Relaxed structures: amorphous Ge29Si19Se52

A learned potential made each cell by melting and quenching, and DFT then relaxed it at 0 K.

A cell of the glass, with its volume free (29 Ge, 52 Se and 19 Si atoms), relaxed in r2SCAN+rVV10:
100
Lattice="14.1173 0 0 0 14.1173 0 0 0 14.1173" pbc="T T T"
Se 5.691 9.051 0.108
Se 8.916 6.269 0.682
Se 6.865 12.423 1.142
Ge 5.423 0.262 1.18
Se 1.31 10.151 1.209
Se 0.404 2.799 1.35
Ge 9.829 8.676 1.389
Ge 12.674 12.684 1.857
Se 1.53 6.328 2.008
Ge 2.969 13.884 2.008
Se 11.498 0.633 2.11
Se 12.052 5.352 2.201
Ge 12.226 7.895 2.213
Ge 0.98 12.25 2.372
Si 0.191 4.659 2.696
Se 5.742 5.793 2.697
Si 1.863 1.733 2.803
Si 7.941 6.422 2.78
Se 6.797 1.337 2.887
Se 11.045 11.301 3.014
Si 7.781 13.387 3.006
Si 10.111 13.408 3.328
Se 8.375 8.535 3.393
Ge 0.429 7.931 3.47
Se 4.239 9.099 3.489
Se 3.334 3.147 3.758
Se 4.262 12.86 3.765
Se 8.814 4.646 3.997
Si 11.006 5.106 4.33
Si 4.864 7.11 4.391
Se 0.591 0.877 4.496
Ge 1.368 11.476 4.744
Se 7.253 11.925 4.728
Ge 2.248 9.171 4.834
Ge 14.113 4.349 5.096
Se 11.952 3.253 5.221
Se 3.172 6.033 5.46
Ge 13.674 6.745 5.474
Se 11.277 6.995 5.519
Se 10.27 14.025 5.536
Ge 1.845 2.686 5.64
Se 13.375 11.139 5.816
Ge 3.01 13.045 5.775
Se 6.453 7.675 5.987
Se 6.121 3.909 6.119
Si 8.883 12.348 6.259
Se 9.866 10.326 6.716
Ge 3.351 1.15 6.962
Ge 2.973 7.991 7.015
Si 6.354 5.831 7.299
Se 4.287 11.687 7.345
Ge 0.54 7.557 7.511
Ge 0.237 9.975 7.68
Ge 5.231 2.624 7.898
Se 8.068 12.939 8.302
Se 8.337 6.105 8.415
Se 1.67 4.356 8.612
Ge 2.302 11.159 8.551
Se 0.928 13.078 8.887
Se 4.811 6.201 8.974
Ge 9.281 10.953 8.953
Se 10.636 3.878 9.081
Ge 2.474 0.717 9.19
Se 13.216 1.578 9.179
Si 3.859 4.163 9.175
Se 7.109 2.34 9.448
Ge 13.282 6.673 9.416
Se 11.646 12.097 9.369
Se 11.517 8.43 9.475
Si 12.981 10.134 9.64
Si 8.383 4.225 9.732
Ge 7.531 9.402 10.12
Ge 1.091 2.531 10.154
Se 4.557 0.212 10.264
Si 11.662 2.417 10.576
Si 2.573 10.455 10.842
Se 4.177 8.813 10.87
Ge 11.393 5.544 11.023
Se 10.093 0.853 11.148
Se 0.816 7.375 11.123
Si 0.44 9.598 11.362
Si 11.429 13.159 11.433
Se 4.05 3.851 11.5
Se 6.909 11.358 11.657
Se 8.83 8.265 11.918
Se 8.588 4.468 11.956
Si 4.203 1.561 12.063
Se 12.454 3.599 12.313
Se 13.486 13.422 12.346
Si 5.041 10.219 12.435
Ge 1.472 3.517 12.487
Se 3.358 11.755 12.592
Ge 7.204 6.522 12.833
Se 10.344 11.842 12.946
Se 2.252 1.145 13.104
Se 6.038 1.598 13.392
Ge 13.748 9.887 13.614
Ge 7.988 9.982 13.694
Si 12.476 11.887 13.765
Se 12.749 7.781 13.938

A cell of the glass, with its volume free (29 Ge, 52 Se and 19 Si atoms), relaxed in r2SCAN+rVV10:
100
Lattice="14.1671 0 0 0 14.1671 0 0 0 14.1671" pbc="T T T"
Se 10.923 1.939 0.244
Ge 13.292 11.896 0.297
Si 13.024 0.96 0.431
Se 8.235 13.404 0.448
Se 4.446 13.835 0.402
Se 7.088 2.538 0.748
Se 5.288 6.009 0.695
Se 0.706 2.119 1.135
Ge 7.434 4.884 1.162
Se 7.586 9.79 1.279
Si 9.135 11.452 1.412
Se 0.8 6.46 2.046
Se 12.352 13.592 2.047
Se 11.97 4.395 2.528
Ge 5.58 14.101 2.592
Se 9.898 7.292 2.902
Se 1.372 12.097 2.911
Si 1.056 1.471 3.334
Si 8.172 8.745 3.256
Se 12.95 9.588 3.387
Se 10 11.929 3.433
Ge 3.392 0.916 3.626
Se 8.883 2.487 3.558
Si 13.826 5.166 3.555
Ge 7.593 4.554 3.682
Se 5.023 11.702 3.67
Si 14.004 13.598 3.723
Ge 0.533 8.033 3.8
Si 10.915 3.218 4.249
Se 6.377 7.816 4.311
Ge 3.048 12.821 4.505
Se 0.955 3.509 4.563
Se 2.54 8.935 4.654
Ge 8.467 10.547 4.721
Ge 9.129 6.055 4.878
Se 11.969 1.433 5.041
Ge 5.613 4.078 5.221
Se 13.786 6.518 5.399
Ge 6.851 12.318 5.379
Ge 4.265 2.072 5.548
Si 13.272 10.448 5.494
Se 12.863 12.717 5.549
Se 6.229 0.783 5.885
Se 10.802 4.729 5.966
Si 1.362 10.159 6.196
Se 4.315 5.876 6.374
Ge 7.866 7.563 6.354
Ge 13.555 2.922 6.663
Se 2.509 12.053 6.72
Se 7.357 3.821 6.848
Ge 9.363 9.583 6.754
Se 1.047 1.143 7.084
Ge 11.84 9.327 7.193
Si 3.053 2.227 7.583
Se 5.995 11.514 7.641
Ge 6.484 5.931 7.72
Ge 11.995 6.749 7.885
Se 1.098 8.846 8.092
Ge 6.3 0.176 8.297
Ge 0.815 4.609 8.37
Ge 3.33 4.59 8.4
Ge 7.975 10.562 8.607
Se 10.582 12.906 8.748
Si 11.805 10.988 8.91
Se 9.742 6.441 8.992
Se 4.081 0.842 9.079
Ge 5.594 4.565 9.674
Se 13.722 11.924 9.72
Se 13.709 6.297 9.867
Si 1.138 10.284 9.922
Se 7.142 8.744 10.024
Se 3.467 7.62 10.12
Se 3.145 11.256 10.094
Se 0.715 3.027 10.311
Ge 9.092 11.859 10.448
Si 9.227 7.972 10.54
Se 11.178 3.356 10.807
Se 10.714 9.875 10.766
Si 13.234 4.358 11.046
Ge 5.289 6.497 11.219
Se 7.7 4.175 11.601
Se 6.897 0.683 11.736
Se 0.485 9.141 11.826
Si 2.419 7.894 12.067
Se 5.979 11.438 12.127
Se 4.132 2.943 12.627
Ge 3.457 11.435 12.571
Ge 9.966 13.265 12.646
Si 6.408 2.668 12.769
Se 9.525 7.417 12.773
Se 13.491 13.801 12.836
Si 4.164 5.216 12.872
Si 11.102 3.792 13.05
Se 1.971 5.845 13.03
Ge 6.037 8.004 13.199
Se 13.091 4.858 13.294
Si 6.225 13.303 13.311
Ge 9.058 5.105 13.391
Se 3.69 8.999 13.618
Se 10.76 11.163 13.939

A cell of the glass, with its volume free (29 Ge, 52 Se and 19 Si atoms), relaxed in r2SCAN+rVV10:
100
Lattice="14.0195 0 0 0 14.0195 0 0 0 14.0195" pbc="T T T"
Se 7.789 0.019 0.659
Se 11.368 1.152 0.747
Se 0.389 2.593 0.895
Se 4.211 2.493 0.97
Se 12.803 8.553 1.038
Si 13.207 6.312 1.248
Se 2.384 10.05 1.262
Si 1.231 12.106 1.501
Si 4.081 0.302 1.704
Se 8.673 7.311 1.809
Se 1.335 5.982 1.94
Si 0.451 9.284 2.425
Se 11.765 5.082 2.527
Se 5.829 5.2 2.588
Se 2.037 13.864 2.691
Si 10.371 1.086 2.825
Se 8.541 2.43 2.98
Se 13.639 11.364 2.958
Ge 6.456 7.546 3.129
Se 5.647 0.002 3.304
Si 10.115 6.52 3.297
Se 10.033 12.878 3.331
Si 1.265 7.431 3.722
Ge 2.646 2.915 3.803
Se 12.062 1.826 4.196
Ge 4.077 5.023 4.168
Se 11.067 8.413 4.237
Se 3.412 7.43 4.412
Ge 4.721 1.638 4.865
Ge 6.995 10.675 5.112
Ge 8.688 3.075 5.3
Ge 9.157 5.51 5.287
Si 9.732 13.436 5.527
Se 0.284 6.709 5.633
Ge 7.041 6.76 5.621
Si 10.509 1.634 5.863
Se 1.291 3.109 5.929
Si 12.13 7.365 5.924
Se 7.461 13.148 5.955
Ge 5.478 4.884 6.161
Ge 6.49 2.629 6.36
Se 3.629 14.013 6.49
Se 8.775 9.947 6.625
Se 11.117 5.476 6.702
Se 0.36 13.47 6.708
Se 5.096 9.863 6.906
Se 11.094 12.207 6.923
Si 1.746 1.296 7.126
Se 12.15 8.894 7.622
Ge 6.586 8.036 7.7
Se 3.777 5.072 7.821
Se 11.543 1.891 7.887
Si 12.423 13.797 7.92
Ge 8.198 11.749 8.18
Ge 6.646 1.36 8.569
Se 1.902 8.445 8.571
Ge 5.737 11.384 8.764
Ge 4.696 13.726 8.764
Se 8.709 4.623 9.008
Ge 0.98 12.031 8.994
Ge 5.24 6.383 9.089
Se 1.781 2.021 9.241
Ge 11.844 7.361 9.401
Ge 8.783 14.016 9.428
Se 13.582 5.716 9.479
Ge 7.918 8.531 9.787
Ge 9.519 6.658 9.99
Se 12.907 13.075 9.979
Ge 3.691 7.955 10.08
Se 9.586 10.293 10.069
Ge 2.467 13.875 10.084
Si 6.768 4.832 10.229
Si 0.619 7.609 10.243
Se 5.689 2.828 10.326
Ge 4.776 10.043 10.646
Se 12.874 8.843 11.042
Se 7.187 12.981 11.127
Se 2.864 11.112 11.55
Se 12.493 2.582 11.608
Se 9.229 1.756 11.799
Ge 6.593 8.936 11.89
Si 8.728 11.48 11.889
Se 2.196 7.369 11.95
Se 2.118 3.77 12.131
Si 7.365 5.472 12.428
Se 9.545 6.296 12.355
Ge 2.485 0.002 12.707
Se 10.638 12.371 12.743
Ge 1.232 9.782 12.809
Ge 6.807 1.704 12.882
Si 13.973 3.644 12.912
Se 13.054 5.731 13.075
Se 5.795 7.048 13.1
Ge 10.676 3.486 13.15
Si 9.631 0.246 13.522
Se 7.904 10.108 13.474
Se 0.454 12.755 13.461
Si 2.311 2.198 13.764
Se 4.338 12.979 13.904
Se 7.419 3.911 14.017

A cell of the glass, with its volume free (29 Ge, 52 Se and 19 Si atoms), relaxed in r2SCAN+rVV10:
100
Lattice="14.1446 0 0 0 14.1446 0 0 0 14.1446" pbc="T T T"
Se 5.074 14.112 0.048
Ge 9.156 3.617 0.164
Se 12.472 1.639 0.884
Si 3.325 12.993 1.014
Si 11.36 3.663 1.072
Si 10.974 8.865 1.093
Se 3.719 10.716 1.072
Se 9.476 10.645 1.171
Ge 10.591 12.999 1.257
Ge 7.085 3.127 1.435
Si 9.992 6.763 1.675
Si 6.03 0.959 1.914
Se 3.486 7.316 2.155
Ge 14.039 10.876 2.309
Se 12.799 8.828 2.495
Ge 11.595 5.27 2.819
Se 0.578 3.386 2.899
Se 12.671 12.672 3.028
Se 6.837 13.375 3.148
Se 2.758 13.733 3.112
Ge 4.093 1.616 3.215
Ge 6.633 4.774 3.235
Ge 14.045 5.754 3.342
Se 9.669 1.985 3.367
Ge 4.256 5.447 3.448
Ge 8.393 6.573 3.487
Ge 9.204 13.747 3.585
Se 7.192 8.643 3.749
Ge 2.701 3.52 3.955
Si 3.2 8.188 4.248
Ge 1.397 10.567 4.311
Se 3.76 10.406 4.508
Se 13.455 1.304 4.557
Ge 10.118 5.304 4.809
Se 0.996 8.322 4.888
Se 10.076 10.302 4.93
Ge 6.792 3.449 5.335
Ge 9.222 3.103 5.406
Ge 12.71 13.226 5.397
Se 5.079 1.671 5.547
Se 4.267 6.706 5.555
Ge 13.48 5.02 5.73
Si 8.115 9.372 5.689
Se 0.712 12.099 6.175
Se 8.823 13.451 6.203
Si 13.727 2.626 6.403
Ge 3.289 3.493 6.479
Ge 10.711 11.994 6.506
Se 11.445 5.853 6.725
Se 6.639 10.736 6.773
Se 6.329 4.833 7.223
Se 8.379 7.726 7.235
Se 12.663 9.016 7.185
Se 1.009 5.962 7.381
Se 1.49 2.042 7.504
Si 10.111 2.571 7.592
Si 14.084 10.642 7.892
Se 12.232 1.863 8.017
Ge 8.96 0.637 8.272
Si 6.975 9.135 8.375
Si 0.029 7.799 8.455
Se 6.724 1.34 8.732
Se 1.658 9.422 8.724
Si 7.197 3.57 8.904
Ge 10.918 11.764 8.993
Se 9.415 4.096 9.175
Se 5.075 8.134 9.177
Ge 3.891 3.245 9.372
Ge 14.142 4.653 9.406
Se 13.253 12.113 9.416
Se 10.325 9.613 9.837
Si 8.106 10.089 10.196
Ge 9.601 13.434 10.226
Se 13.326 6.902 10.298
Se 7.51 12.268 10.449
Se 6.012 4.353 10.673
Se 2.274 4.712 10.692
Se 3.386 1.294 10.901
Si 5.221 9.043 11.287
Se 13.826 2.004 11.424
Se 4.226 11.123 11.424
Si 1.855 2.679 11.752
Se 7.392 8.898 12.02
Ge 10.639 0.721 12.111
Ge 6.054 2.265 12.206
Ge 8.683 2.279 12.298
Se 3.938 7.895 12.767
Ge 10.344 10.825 12.801
Se 0.86 9.726 12.891
Se 11.497 8.682 13.052
Si 3.122 10.019 13.1
Se 12.387 12.434 13.407
Si 13.708 2.876 13.546
Se 12.574 4.839 13.591
Se 8.797 0.04 13.654
Se 1.547 13.376 13.758
Se 8.957 5.994 13.913
Se 1.802 3.03 14.006
Se 5.378 3.806 14.057
Si 0.236 11.536 14.127

A cell of the glass, with its volume free (29 Ge, 52 Se and 19 Si atoms), relaxed in r2SCAN+rVV10:
100
Lattice="14.0323 0 0 0 14.0323 0 0 0 14.0323" pbc="T T T"
Se 6.094 12.359 0.02
Se 3.38 6.941 0.165
Se 0.813 4.619 0.54
Si 8.325 12.444 0.575
Ge 1.384 13.014 0.642
Se 13.169 12.43 0.655
Se 9.266 10.37 0.759
Se 1.92 1.282 0.853
Ge 13.417 6.455 1.229
Ge 0.099 8.91 1.295
Ge 2.512 9.452 1.533
Se 6.318 9.333 2.318
Ge 7.699 6.929 2.641
Se 2.15 11.651 2.555
Se 7.28 1.314 2.658
Si 0.68 2.049 2.669
Ge 13.57 11.07 2.744
Si 8.557 13.44 2.691
Se 10.047 7.959 2.842
Ge 12.326 2.804 2.999
Si 4.217 8.564 2.991
Se 10.808 13.641 3.204
Se 12.82 5.411 3.407
Se 4.23 6.359 3.369
Se 2.13 3.616 3.631
Se 9.318 4.475 3.771
Se 0.408 0.058 3.918
Si 10.771 6.271 4.131
Se 7.98 12.017 4.391
Se 0.849 7.571 4.575
Ge 6.132 1.503 4.747
Se 5.802 3.871 4.677
Se 3.946 0.597 4.88
Si 10.152 12.427 5.044
Se 4.217 9.468 5.201
Se 7.343 7.15 5.264
Si 7.732 4.882 5.388
Si 2.561 2.379 5.486
Se 12.932 2.92 5.545
Se 11.01 10.381 5.518
Si 0.538 1.275 5.796
Ge 4.767 6.841 5.761
Si 2.009 8.997 5.898
Se 0.993 11.027 6.123
Ge 10.474 2.386 6.423
Se 10.812 6.546 6.405
Se 7.309 0.688 6.67
Ge 0.566 6.408 6.769
Se 10.832 13.786 6.787
Ge 12.888 10.347 7.096
Se 3.202 3.661 7.269
Se 7.171 10.73 7.318
Ge 12.677 7.82 7.394
Ge 5.662 12.75 7.433
Se 8.309 4.228 7.477
Se 0.505 0.042 7.683
Se 2.321 7.772 7.78
Ge 6.374 2.655 8.069
Ge 1.025 4.262 8.158
Ge 13.764 2.071 8.692
Si 11.395 2.453 8.762
Ge 10.285 12.857 9.007
Si 8.229 11.572 9.11
Ge 12.284 11.44 9.323
Se 8.282 7.796 9.375
Se 12.105 7.495 9.67
Ge 7.533 1.299 9.941
Se 1.504 10.091 9.924
Se 6.569 13.011 9.876
Se 11.587 4.341 10.04
Ge 10.037 1.045 10.162
Ge 1.361 5.644 10.36
Ge 11.356 9.558 10.54
Ge 8.878 9.771 10.613
Se 7.763 4.48 10.7
Se 0.538 1.989 10.897
Se 13.395 12.818 10.915
Se 5.274 7.277 11.068
Si 13.658 4.084 11.154
Si 7.457 6.685 11.174
Se 3.13 4.234 11.422
Ge 1.846 8.152 11.455
Si 0.805 11.228 11.769
Se 6.277 1.468 11.997
Si 4.361 5.747 12.54
Ge 10.276 1.468 12.636
Si 7.154 3.436 12.64
Se 2.563 12.441 12.681
Se 11.885 9.33 12.807
Si 0.139 9.278 12.925
Ge 8.013 9.425 12.962
Se 9.825 13.166 13.034
Se 8.5 7.104 13.156
Ge 3.458 9.258 13.269
Si 12.977 4.034 13.363
Se 11.602 5.793 13.843
Se 12.327 1.854 13.851
Se 9.027 3.073 13.895
Se 5.782 4.615 13.99
Ge 5.797 9.962 13.953

A cell of the glass, with its volume free (29 Ge, 52 Se and 19 Si atoms), relaxed in r2SCAN+rVV10:
100
Lattice="13.96 0 0 0 13.96 0 0 0 13.96" pbc="T T T"
Si 7.702 4.802 0.127
Se 3.508 1.531 0.361
Ge 2.556 11.897 0.382
Se 9.493 3.409 0.587
Se 7.22 0.111 0.927
Se 5.845 3.925 0.879
Si 6.343 11.928 0.921
Se 0.982 7.802 1.129
Se 8.047 10.35 1.142
Se 8.252 6.848 1.151
Se 10.648 13.383 1.24
Se 0.301 0.669 1.815
Se 13.401 10.849 1.983
Si 12.703 13.04 2.222
Se 13.017 4.799 2.369
Se 11.418 7.963 2.648
Si 3.104 11.061 2.623
Si 13.467 7.07 2.705
Ge 5.119 12.351 2.923
Ge 10.586 5.607 3.001
Ge 5.937 0.853 3.102
Ge 6.21 8.786 3.171
Se 3.527 8.873 3.305
Se 4.062 5.457 3.87
Ge 13.784 11.197 4.335
Se 7.948 0.057 4.388
Se 7.22 3.836 4.422
Se 6.453 10.966 4.396
Se 2.077 12.064 4.382
Se 12.26 13.046 4.499
Se 0.533 7.255 4.771
Se 9.769 9.789 4.916
Se 10.421 2.472 4.958
Se 0.156 2.213 5.187
Si 5.071 3.977 5.291
Se 6.86 7.526 5.381
Se 4.042 1.954 5.487
Ge 10.976 5.863 5.648
Ge 4.434 6.941 5.771
Ge 2.993 9.177 5.751
Ge 13.465 9.181 5.934
Si 8.604 3.319 6.176
Ge 11.16 8.314 6.186
Si 12.166 2.713 6.387
Ge 1.209 4.337 6.383
Ge 5.059 10.555 6.352
Ge 7.38 13.795 6.654
Si 8.952 10.218 7.01
Si 6.815 9.14 7.071
Se 12.678 4.803 7.239
Se 9.24 5.228 7.25
Si 0.502 1.163 7.298
Se 4.84 5.08 7.302
Se 1.474 13.133 7.315
Se 9.332 12.475 7.52
Se 7.846 1.932 7.834
Ge 5.498 12.511 7.761
Se 12.286 1.118 8.009
Ge 4.103 2.316 7.989
Se 1.609 2.813 8.429
Se 10.314 8.961 8.353
Ge 3.54 13.879 8.4
Ge 0.147 9.404 8.501
Se 6.309 7.818 8.848
Se 2.489 9.747 9.001
Se 13.082 11.428 9.335
Se 2.35 5.754 9.881
Ge 6.547 11.958 9.931
Se 13.173 7.737 10.019
Ge 9.053 11.661 10.18
Ge 6.261 9.551 10.491
Se 2.951 13.257 10.6
Se 4.306 3.057 11.107
Si 1.135 7.154 11.118
Se 11.235 2.979 11.209
Si 2.333 9.154 11.206
Ge 4.318 5.584 11.431
Ge 5.22 13.434 11.505
Si 13.104 11.319 11.587
Se 0.728 2.741 11.82
Se 7.992 4.949 11.799
Se 8.187 8.802 11.765
Se 9.037 13.424 11.934
Se 12.828 13.533 12.012
Ge 4.508 9.465 12.155
Si 10.073 4.341 12.508
Se 1.026 10.418 12.692
Si 2.736 3.042 12.753
Se 11.347 10.473 12.762
Se 11.295 6.259 13.048
Si 10.893 12.73 13.021
Ge 5.89 1.722 13.092
Ge 4.702 11.681 13.143
Ge 12.597 2.424 13.294
Ge 0.78 6.175 13.33
Ge 1.414 0.092 13.58
Se 2.965 5.166 13.723
Si 7.333 8.525 13.844
Si 12.849 4.831 13.899
Se 5.119 7.975 13.921
